Relaxed surfaces of YRu2Ge2 (I4/mmm)

Miller indices refer to the conventional cell with roughly a = 4.2 Å, c = 9.8 Å. A slab's termination, or an adsorbate's site, needn't be the most stable one. Unless it was free, the lattice is the bulk crystal's, which may come from another functional.

A (103) slab (12 Ge, 12 Ru and 6 Y atoms), relaxed in r2SCAN:
30
Lattice="4.2442 0 0 -2.1221 8.0319 0 0 0 29.5323" pbc="T T F"
Ru 2.122 1.487 7.786
Ge 0 7.125 7.978
Ge 0 2.302 8.473
Y 2.122 4.667 8.641
Ru 2.122 7.866 8.927
Ru 0 6.136 10.192
Ge 0 3.727 10.645
Y 2.122 1.28 10.707
Ge 2.122 6.882 11.141
Ru 2.122 4.482 11.549
Ru 0 2.794 12.855
Ge 0 0.397 13.19
Y 0 5.991 13.461
Ge 2.122 3.496 13.767
Ru 2.122 1.114 14.118
Ru 2.122 7.465 15.414
Ge 2.122 5.083 15.765
Y 0 2.588 16.071
Ge 2.122 0.15 16.342
Ru 0 5.785 16.677
Ru 2.122 4.097 17.984
Ge 2.122 1.697 18.391
Y 2.123 7.299 18.825
Ge 0 4.851 18.887
Ru 0 2.443 19.34
Ru 2.123 0.712 20.605
Y 2.123 3.912 20.891
Ge 0 6.277 21.06
Ge 0 1.454 21.555
Ru 2.123 7.091 21.747

A (001) slab (12 Ge, 12 Ru and 6 Y atoms), relaxed in r2SCAN:
30
Lattice="6.0023 0 0 0 6.0023 0 0 0 29.9911" pbc="T T F"
Y 0 0 8.217
Ge 3.001 0 8.873
Ge 0 3.001 8.875
Ru 1.533 1.533 10.101
Ru 4.469 1.533 10.101
Ru 1.533 4.47 10.101
Ru 4.469 4.47 10.101
Ge 0 0 11.255
Ge 3.001 3.001 11.326
Y 3.001 0 12.515
Y 0 3.001 12.52
Ge 0 0 13.817
Ge 3.001 3.001 13.86
Ru 1.494 1.501 14.996
Ru 4.508 1.501 14.996
Ru 1.494 4.502 14.996
Ru 4.508 4.502 14.996
Ge 3.001 0 16.131
Ge 0 3.001 16.174
Y 0 0 17.471
Y 3.001 3.001 17.476
Ge 3.001 0 18.665
Ge 0 3.001 18.736
Ru 1.533 1.468 19.89
Ru 4.469 1.468 19.89
Ru 1.533 4.534 19.89
Ru 4.469 4.534 19.89
Ge 0 0 21.116
Ge 3.001 3.001 21.118
Y 0 3.001 21.774

A (112) slab (12 Ge, 12 Ru and 6 Y atoms), relaxed in r2SCAN:
30
Lattice="5.7435 0 0 0 6.0023 0 0 0 29.4369" pbc="T T F"
Ge 2.926 0 7.638
Ru 1.331 1.617 8.418
Ru 1.331 4.385 8.418
Y 4.051 3.001 8.504
Ge 5.258 0 8.861
Ge 1.499 3.001 10.368
Y 2.54 0 10.787
Ru 5.428 1.464 10.825
Ru 5.428 4.538 10.825
Ge 3.714 3.001 11.608
Ge 5.683 0 12.746
Y 1.005 3.001 13.439
Ru 3.923 1.489 13.463
Ru 3.923 4.513 13.463
Ge 2.125 0 14.092
Ge 4.129 3.001 15.345
Y 5.248 0 15.998
Ru 2.33 1.512 15.974
Ru 2.33 4.49 15.974
Ge 0.57 3.001 16.691
Ge 2.539 0 17.829
Ru 0.826 1.537 18.612
Y 3.713 3.001 18.65
Ru 0.826 4.465 18.612
Ge 4.754 0 19.069
Ge 0.995 3.001 20.576
Y 2.203 0 20.932
Ru 4.922 1.384 21.019
Ru 4.922 4.618 21.019
Ge 3.328 3.001 21.799

A (211) slab (12 Ge, 12 Ru and 6 Y atoms), relaxed in r2SCAN:
30
Lattice="5.7435 0 0 1.039 8.2423 0 0 0 25.9915" pbc="T T F"
Ge 4.859 2.358 7.94
Ru 3.284 0.43 8.185
Y 2.533 4.523 8.645
Ge 5.578 6.482 8.804
Ru 1.313 1.747 8.869
Ge 2.073 7.652 9.501
Ru 5.388 4.159 9.565
Y 4.162 1.259 10.511
Ru 3.915 6.588 10.578
Ge 1.452 3.052 10.903
Ge 3.7 4.278 11.356
Ru 1.268 0.714 11.572
Y 1.04 6.043 12.046
Ru 5.475 3.145 12.571
Ge 4.099 7.799 12.709
Ge 5.291 0.839 13.283
Ru 3.914 5.493 13.42
Y 2.606 2.594 13.946
Ru 2.378 7.923 14.42
Ge 5.69 4.36 14.636
Ge 2.194 5.586 15.089
Ru 5.475 2.049 15.413
Y 5.228 7.378 15.48
Ru 4.001 4.479 16.427
Ge 1.573 0.985 16.491
Ru 2.333 6.891 17.123
Ge 3.811 2.156 17.187
Y 1.113 4.114 17.347
Ru 6.106 8.207 17.806
Ge 4.531 6.28 18.052

A (001) slab (6 Ge, 6 Ru and 3 Y atoms), relaxed in r2SCAN with the first 5 atoms held:
15
Lattice="4.2442 0 0 0 4.2442 0 0 0 28.7062" pbc="T T F"
Y 2.122 2.122 12.547
Ge 0 0 13.832
Ru 2.122 0 14.996
Ru 0 2.122 14.996
Ge 2.122 2.122 16.159
Y 0 0 8.11
Ge 2.122 2.122 8.717
Ru 2.122 0 10.052
Ru 0 2.122 10.052
Ge 0 0 11.268
Y 0 0 17.531
Ge 2.122 2.122 18.743
Ru 2.122 0 19.865
Ru 0 2.122 19.865
Ge 0 0 20.996

A (213) slab (14 Ge, 14 Ru and 7 Y atoms), relaxed in r2SCAN:
35
Lattice="5.7435 0 0 1.5682 9.3599 0 0 0 25.9659" pbc="T T F"
Ru 1.07 1.123 7.744
Ge 6.968 8.527 7.851
Ge 2.985 5.176 8.218
Y 4.224 2.162 8.313
Ru 1.314 3.546 8.604
Ru 1.319 6.563 9.211
Ge 5.233 4.944 9.423
Y 4.122 7.937 9.705
Ge 1.504 1.641 10.039
Ru 5.438 0.031 10.099
Ru 5.435 2.995 10.936
Ge 3.709 1.303 11.227
Y 2.575 4.379 11.328
Ge 1.496 7.414 11.488
Ru 5.449 5.814 11.703
Ru 5.463 8.667 12.549
Ge 3.678 7.046 12.795
Y 1.039 0.788 12.983
Ge 5.711 3.89 13.17
Ru 3.927 2.269 13.417
Ru 3.94 5.122 14.263
Ge 2.15 3.522 14.478
Y 6.814 6.558 14.638
Ge 4.112 0.273 14.739
Ru 3.954 7.942 15.029
Ru 2.383 1.545 15.866
Ge 2.142 9.295 15.927
Y 5.267 2.999 16.261
Ge 4.157 5.992 16.543
Ru 2.327 4.373 16.755
Ru 2.332 7.39 17.362
Ge 6.405 5.76 17.748
Y 5.165 8.774 17.653
Ge 2.422 2.409 18.115
Ru 1.008 0.453 18.221

A (323) slab (20 Ge, 20 Ru and 10 Y atoms), relaxed in r2SCAN:
50
Lattice="8.3075 0 0 3.6184 9.589 0 0 0 25.8199" pbc="T T F"
Ge 1.196 3.041 8.038
Ge 9.854 7.173 7.975
Ru 7.761 8.563 8.056
Y 8.156 0.126 8.273
Ru 5.323 1.147 8.453
Ge 2.848 1.171 8.812
Ru 7.255 2.861 8.855
Ge 5.728 7.068 8.942
Y 4.19 4.03 9.183
Ru 9.49 5.102 9.23
Ru 3.357 7.072 9.663
Ge 7.156 5.087 9.968
Ru 5.622 9.061 10.316
Ge 6.485 1.3 10.549
Y 8.65 8.078 10.455
Ru 4.089 1.495 10.917
Ge 11.633 9.006 11.156
Y 1.076 2.457 11.263
Ge 2.46 5.388 11.265
Ru 6.313 3.443 11.547
Ru 8.465 5.391 12.055
Ge 3.971 3.52 12.233
Y 5.397 6.434 12.245
Ge 6.833 9.405 12.433
Ru 10.651 7.387 12.645
Ru 4.527 9.428 13.175
Ge 8.346 7.41 13.387
Y 6.163 0.793 13.575
Ge 7.589 3.706 13.587
Ru 3.095 1.835 13.765
Ru 5.247 3.783 14.273
Ge 0.793 1.839 14.555
Y 2.176 4.769 14.557
Ge 3.546 7.81 14.664
Ru 7.471 5.731 14.903
Ge 5.075 5.926 15.271
Y 6.529 8.737 15.365
Ru 9.557 7.755 15.503
Ge 4.404 2.14 15.852
Ru 8.203 0.155 16.157
Ru 2.07 2.125 16.59
Y 7.37 3.197 16.637
Ge 5.832 0.159 16.878
Ru 4.305 4.365 16.965
Ge 8.712 6.055 17.008
Ru 6.237 6.079 17.366
Y 3.404 7.1 17.547
Ge 1.706 0.053 17.845
Ge 2.056 4.185 17.782
Ru 7.418 8.253 17.764

A (100) slab (12 Ge, 12 Ru and 6 Y atoms), relaxed in r2SCAN:
30
Lattice="4.2442 0 0 0 9.794 0 0 0 25.9106" pbc="T T F"
Ge 0 3.535 7.571
Ge 0 6.259 7.571
Ru 2.122 2.381 7.721
Ru 2.122 7.413 7.721
Y 0 0 7.869
Y 2.122 4.897 9.667
Ge 2.122 1.272 9.839
Ru 0 2.451 9.765
Ru 0 7.343 9.765
Ge 2.122 8.522 9.839
Y 0 0 11.919
Ru 2.122 2.463 11.911
Ge 0 3.627 11.885
Ge 0 6.167 11.885
Ru 2.122 7.331 11.911
Ge 2.122 1.27 14.025
Ru 0 2.434 14
Y 2.122 4.897 13.991
Ru 0 7.36 14
Ge 2.122 8.524 14.025
Ru 2.122 2.446 16.146
Ge 0 3.625 16.071
Ge 0 6.169 16.071
Ru 2.122 7.348 16.146
Y 0 0 16.243
Y 2.122 4.897 18.042
Ru 0 2.516 18.19
Ru 0 7.278 18.19
Ge 2.122 1.362 18.34
Ge 2.122 8.432 18.34

A (118) slab (40 Ge, 40 Ru and 20 Y atoms), relaxed in r2SCAN:
100
Lattice="6.0023 0 0 0 25.9298 0 0 0 26.6357" pbc="T T F"
Ge 0 3.401 7.699
Ge 3.001 16.46 7.806
Y 0 0.201 8.13
Ru 1.38 18.187 8.341
Ru 4.622 18.187 8.341
Ru 1.596 5.126 8.367
Ru 4.406 5.126 8.367
Ge 0 6.958 8.615
Ge 3.001 19.983 8.609
Ge 3.001 0.427 8.723
Ge 0 13.483 8.777
Y 0 10.22 9.208
Y 3.001 23.188 9.233
Ru 1.515 2.32 9.285
Ru 4.487 2.32 9.285
Ru 1.489 15.305 9.315
Ru 4.514 15.305 9.315
Ge 3.001 10.6 9.881
Ge 0 23.523 9.874
Ge 3.001 4.112 9.988
Y 3.001 7.29 10.01
Ge 0 17.089 9.951
Y 0 20.284 10.038
Ru 1.51 12.489 10.401
Ru 4.492 12.489 10.401
Ru 1.499 25.428 10.468
Ru 4.503 25.428 10.468
Y 0 4.698 10.82
Y 3.001 17.669 10.815
Ge 0 1.387 10.948
Ge 3.001 14.336 10.889
Ge 0 7.852 11.112
Ge 3.001 20.844 11.13
Ru 1.522 9.704 11.63
Ru 4.48 9.704 11.63
Ru 1.479 22.692 11.662
Ru 4.523 22.692 11.662
Y 3.001 1.826 12.134
Ge 0 11.565 12.067
Y 0 14.804 12.054
Ge 3.001 24.513 12.18
Ge 3.001 5.111 12.287
Ge 0 18.085 12.269
Ru 1.519 6.961 12.761
Ru 4.483 6.961 12.761
Ru 1.489 19.929 12.774
Ru 4.513 19.929 12.774
Y 3.001 12.039 13.202
Ge 0 2.334 13.31
Ge 3.001 8.773 13.325
Ge 3.001 15.301 13.287
Ge 0 21.736 13.348
Y 0 24.997 13.433
Ru 1.482 4.145 13.875
Ru 4.521 4.145 13.875
Ru 1.512 17.108 13.862
Ru 4.49 17.108 13.862
Ge 0 5.995 14.348
Ge 3.001 18.951 14.367
Y 0 9.281 14.502
Ge 0 12.524 14.455
Y 3.001 22.232 14.581
Ge 3.001 25.472 14.569
Ru 1.479 1.402 15.005
Ru 4.523 1.402 15.005
Ru 1.522 14.345 14.973
Ru 4.481 14.345 14.973
Ge 3.001 3.255 15.524
Ge 0 16.193 15.506
Ge 3.001 9.72 15.687
Ge 0 22.7 15.747
Y 3.001 6.409 15.816
Y 0 19.367 15.821
Ru 1.502 11.608 16.168
Ru 4.5 11.608 16.168
Ru 1.491 24.548 16.234
Ru 4.511 24.548 16.234
Y 0 3.816 16.625
Ge 0 6.995 16.648
Y 3.001 16.752 16.597
Ge 3.001 19.948 16.685
Ge 0 0.506 16.754
Ge 3.001 13.514 16.761
Ru 1.512 21.731 17.321
Ru 4.49 21.731 17.321
Y 3.001 0.886 17.427
Ru 1.486 8.786 17.35
Ru 4.516 8.786 17.35
Y 0 13.848 17.403
Ge 0 10.679 17.913
Ge 3.001 23.553 17.858
Ge 3.001 4.148 18.021
Ge 0 17.053 18.026
Ru 1.405 5.981 18.269
Ru 4.597 5.981 18.269
Ru 1.621 18.849 18.294
Ru 4.381 18.849 18.294
Y 3.001 10.906 18.506
Ge 0 20.577 18.83
Ge 3.001 7.706 18.936

A (105) slab (24 Ge, 24 Ru and 12 Y atoms), relaxed in r2SCAN:
60
Lattice="8.4885 0 0 -2.1221 11.6861 0 0 0 25.9712" pbc="T T F"
Ge 2.161 2.536 7.958
Ge 6.327 2.533 7.955
Y -0.001 0.264 8.156
Ru 6.366 4.901 8.244
Ru 2.122 4.904 8.253
Ru -0.001 3.057 9.009
Ge -0.003 5.581 9.048
Ru 4.245 3.032 9.072
Ge 4.247 5.513 9.123
Ge 0.027 10.22 9.599
Ge 4.218 10.218 9.598
Y 2.133 7.8 9.728
Y 6.355 7.802 9.745
Ru 2.133 0.999 9.843
Ru 6.355 0.998 9.841
Ru 6.366 10.74 10.725
Ru 2.122 10.788 10.711
Ge -0.001 1.512 10.916
Ge 4.244 1.503 10.93
Y 2.122 3.995 11.045
Y 6.367 3.991 11.042
Ge -0.002 6.455 11.493
Ge 4.246 6.458 11.521
Ru -0.009 8.878 11.65
Ru 4.253 8.884 11.657
Ru 6.37 6.949 12.573
Ru 2.118 6.969 12.558
Ge 2.119 9.403 12.699
Ge 6.369 9.368 12.743
Y 2.116 0.124 12.985
Y 6.372 0.127 12.987
Ge -0.003 2.569 13.228
Ge 4.247 2.534 13.272
Ru -0.004 4.988 13.398
Ru 4.248 4.968 13.413
Ru 2.113 3.053 14.314
Ru 6.375 3.059 14.321
Ge 2.121 5.479 14.45
Ge 6.368 5.482 14.478
Y -0.001 7.946 14.929
Y 4.245 7.942 14.927
Ge 2.122 10.434 15.041
Ge 6.367 10.424 15.055
Ru 0 1.197 15.246
Ru 4.244 1.149 15.26
Ru 0.011 10.939 16.13
Ru 4.233 10.938 16.128
Y 0.011 4.135 16.227
Y 4.233 4.137 16.243
Ge 2.148 1.718 16.373
Ge 6.34 1.716 16.372
Ge 2.12 6.424 16.848
Ge 6.369 6.355 16.923
Ru 2.121 8.905 16.899
Ru 6.368 8.879 16.962
Ru 0 7.036 17.727
Ru 4.245 7.033 17.718
Y 6.367 11.672 17.815
Ge 0.039 9.404 18.016
Ge 4.206 9.401 18.013

A (116) slab (16 Ge, 16 Ru and 8 Y atoms), relaxed in r2SCAN:
40
Lattice="6.0023 0 0 0 10.249 0 0 0 25.9482" pbc="T T F"
Ge 0 3.082 7.62
Ru 1.596 4.876 8.092
Ru 4.406 4.876 8.092
Ge 0 6.721 8.143
Y 0 10.055 8.376
Ge 3.001 0.245 8.994
Ru 1.51 2.176 9.297
Ru 4.493 2.176 9.297
Y 3.001 7.207 9.496
Ge 3.001 4.022 9.81
Ge 0 7.893 10.524
Y 0 4.708 10.567
Ru 1.526 9.79 10.835
Ru 4.476 9.79 10.835
Ge 0 1.442 11.056
Ge 3.001 5.29 11.992
Y 3.001 2.007 12.21
Ru 1.517 7.183 12.261
Ru 4.485 7.183 12.261
Ge 3.001 9.044 12.631
Ge 0 2.655 13.317
Ru 1.484 4.516 13.687
Ru 4.518 4.516 13.687
Y 0 9.692 13.739
Ge 0 6.409 13.956
Ge 3.001 0.008 14.892
Ru 1.475 1.91 15.113
Ru 4.527 1.91 15.113
Ge 3.001 3.807 15.424
Y 3.001 6.991 15.381
Ge 0 7.677 16.138
Y 0 4.492 16.452
Ru 1.492 9.523 16.651
Ru 4.511 9.523 16.651
Ge 0 1.205 16.954
Y 3.001 1.644 17.572
Ge 3.001 4.978 17.805
Ru 1.405 6.823 17.856
Ru 4.597 6.823 17.856
Ge 3.001 8.617 18.328

A (105) slab (12 Ge, 12 Ru and 6 Y atoms), relaxed in r2SCAN with the first 12 atoms held:
30
Lattice="4.2442 0 0 -2.1221 11.6861 0 0 0 25.6938" pbc="T T F"
Ge 0 1.514 10.93
Y 2.122 3.979 11.207
Ge 0 6.444 11.484
Ru 0 8.859 11.652
Ru 2.122 6.932 12.541
Ge 2.122 9.346 12.708
Y 2.122 0.125 12.986
Ge 0 2.59 13.263
Ru 0 5.005 13.43
Ru 2.122 3.078 14.319
Ge 2.122 5.493 14.487
Y 0 7.958 14.764
Ge 2.122 2.478 7.888
Y 0 0.188 8.129
Ru 2.122 4.837 8.288
Ru 0 2.991 9.008
Ge 0 5.501 9.101
Ge 0 10.134 9.53
Y 2.122 7.784 9.705
Ru 2.122 0.967 9.835
Ru 2.122 10.742 10.702
Ge 2.122 10.453 15.05
Ru 0 1.187 15.215
Ru 0 10.927 16.035
Ge 2.122 1.645 16.296
Y 0 4.158 16.256
Ru 2.122 8.853 16.838
Ge 2.122 6.399 16.863
Ru 0 7.018 17.707
Ge 0 9.388 17.884
